Relaxed point defects in CuInMgHgS4 (I-4)

Each is one defect in a periodic cell, named by the atoms that it adds and removes. Nearby atoms may have rearranged, and its site needn't be the most stable one. Unless it was free, the lattice is the bulk crystal's, which may come from another functional.

One interstitial H atom (Cu6HHg6In6Mg6S24, charge +1), loosely relaxed in r2SCAN:
49
Lattice="2.815 -8.445 -5.7247 2.815 8.445 -5.7247 8.445 -2.815 5.7247" pbc="T T T"
Mg 5.608 -2.821 -8.615
Mg 5.557 2.915 -8.501
Hg 8.647 -0.251 -8.373
S 4.188 -4.068 -7.066
S 4.189 1.535 -7.067
S 6.999 -1.573 -7.044
In 5.756 -5.502 -5.819
Cu 2.81 -2.789 -5.707
Cu 8.446 -2.816 -5.716
In 5.617 0.02 -5.71
In 11.267 0.012 -5.687
Cu 8.442 2.813 -5.724
In 5.612 5.615 -5.701
H 3.571 -7.57 -5.03
S 12.73 -4.222 -4.368
S 4.09 -1.416 -4.381
S 9.711 -1.415 -4.394
S 7.173 1.428 -4.391
S 4.079 4.196 -4.378
S 7.19 -4.167 -4.34
S 4.357 -6.856 -4.142
Mg 8.455 -5.634 -2.855
Mg 2.82 0.02 -2.881
Mg 8.441 0.005 -2.866
Hg 5.66 2.821 -2.884
Hg 11.198 2.802 -2.877
Hg 5.616 -2.772 -2.842
Hg 11.202 -2.781 -2.838
S 9.853 -9.945 -1.379
S 1.415 -1.294 -1.372
S 4.251 1.286 -1.357
S 7.011 4.367 -1.353
S 7.031 -6.905 -1.326
S 9.866 -4.353 -1.337
S 4.249 -4.325 -1.323
S 7.028 -1.265 -1.341
S 9.859 1.277 -1.338
Cu 10.894 5.242 -0.375
In 8.443 -2.811 -0.005
Cu 5.643 0.012 -0.014
Cu 11.253 0.002 0.002
In 8.394 2.792 -0.016
S 9.982 -6.992 1.348
S 6.903 -4.238 1.325
S 4.372 -1.39 1.308
S 9.984 -1.389 1.331
S 6.893 1.377 1.352
Mg 5.63 -2.826 2.84
Hg 8.491 0.016 2.828

One interstitial H atom (Cu6HHg6In6Mg6S24, charge -1), loosely relaxed in r2SCAN:
49
Lattice="2.815 -8.445 -5.7247 2.815 8.445 -5.7247 8.445 -2.815 5.7247" pbc="T T T"
Cu 5.634 -0.002 -11.373
Mg 5.594 -2.807 -8.584
Hg 8.446 -0.078 -8.596
Mg 5.629 2.801 -8.596
S 7.021 -1.544 -7.057
S 4.202 1.528 -7.095
S 4.146 -4.018 -7.039
Cu 8.365 2.67 -5.804
In 5.591 -5.567 -5.73
Cu 8.479 -2.815 -5.747
In 5.564 -0.026 -5.713
In 11.25 -0.003 -5.686
Cu 2.882 2.831 -5.719
S 4.125 -7.044 -4.362
S 7.172 -4.182 -4.394
S 4.035 -1.44 -4.367
S 9.701 -1.412 -4.355
S 7.09 1.398 -4.383
S 4.105 4.247 -4.374
S 12.747 -4.163 -4.321
Hg 5.647 -2.792 -2.87
Mg 8.435 0.034 -2.861
Mg 8.435 -5.558 -2.802
Mg 2.84 0.039 -2.832
Hg 11.251 2.816 -2.823
Hg 5.697 2.919 -2.822
Hg 11.122 -2.877 -2.739
S 7.021 -6.968 -1.386
S 4.231 -4.356 -1.368
S 6.951 -1.196 -1.407
S 7.126 4.481 -1.416
S 1.383 -1.254 -1.335
S 9.849 1.281 -1.295
S 4.236 1.377 -1.345
S 9.901 -9.953 -1.244
S 9.662 -4.205 -1.188
Cu 11.133 -5.553 -0.019
In 2.816 -2.81 -0.019
Cu 5.614 0.091 -0.006
In 8.426 2.88 -0.009
In 8.165 -2.589 0.321
S 6.817 -4.51 1.33
S 4.333 -1.366 1.283
S 9.975 -7.02 1.37
S 10.107 -1.321 1.383
S 6.892 1.486 1.364
H 7.161 -1.68 1.552
Mg 5.868 -2.699 2.688
Hg 8.441 -0.003 2.848

One interstitial H atom (Cu6HHg6In6Mg6S24, atomic moments summing to 0.7 μB), loosely relaxed in r2SCAN:
49
Lattice="2.815 -8.445 -5.7247 2.815 8.445 -5.7247 8.445 -2.815 5.7247" pbc="T T T"
Mg 5.616 -2.767 -8.614
Hg 8.473 -0.066 -8.492
Mg 5.59 2.837 -8.532
S 4.189 -4.038 -7.074
S 7.015 -1.547 -7.023
S 4.174 1.532 -7.046
In 5.554 -5.673 -5.761
Cu 2.809 -2.766 -5.707
Cu 8.415 -2.838 -5.681
In 5.588 0.002 -5.681
In 11.226 -0.008 -5.708
Cu 2.8 2.811 -5.691
Cu 8.446 2.792 -5.713
In 5.653 5.548 -5.667
S 12.914 -4.097 -4.501
S 7.096 -4.222 -4.393
S 9.707 -1.439 -4.362
S 7.159 1.418 -4.367
S 4.017 -1.365 -4.324
S 4.081 4.173 -4.327
S 4.123 -7.037 -4.229
Mg 8.419 -5.609 -2.886
Hg 5.573 -2.803 -2.893
Hg 11.322 -2.835 -2.907
Hg 11.179 2.69 -2.92
Mg 8.427 5.611 -2.89
Mg 8.411 -0.026 -2.847
Hg 5.638 2.784 -2.809
Mg 2.7 0.055 -2.749
S 9.795 -9.938 -1.397
S 9.876 -4.338 -1.384
S 1.4 -1.497 -1.382
S 7.03 -6.9 -1.338
S 4.254 -4.372 -1.327
S 6.99 -1.307 -1.342
S 9.833 1.247 -1.32
S 4.26 1.261 -1.303
S 7.01 4.374 -1.341
H 1.242 1.122 -1.187
Cu 0.298 0.221 -0.264
In 8.449 -2.822 -0.016
Cu 5.661 -0.004 0.03
In 8.479 2.877 -0.006
S 9.993 -7.039 1.317
S 6.911 -4.252 1.334
S 4.339 -1.388 1.347
S 9.942 -1.384 1.346
S 6.922 1.449 1.32
Hg 8.44 0.067 2.853
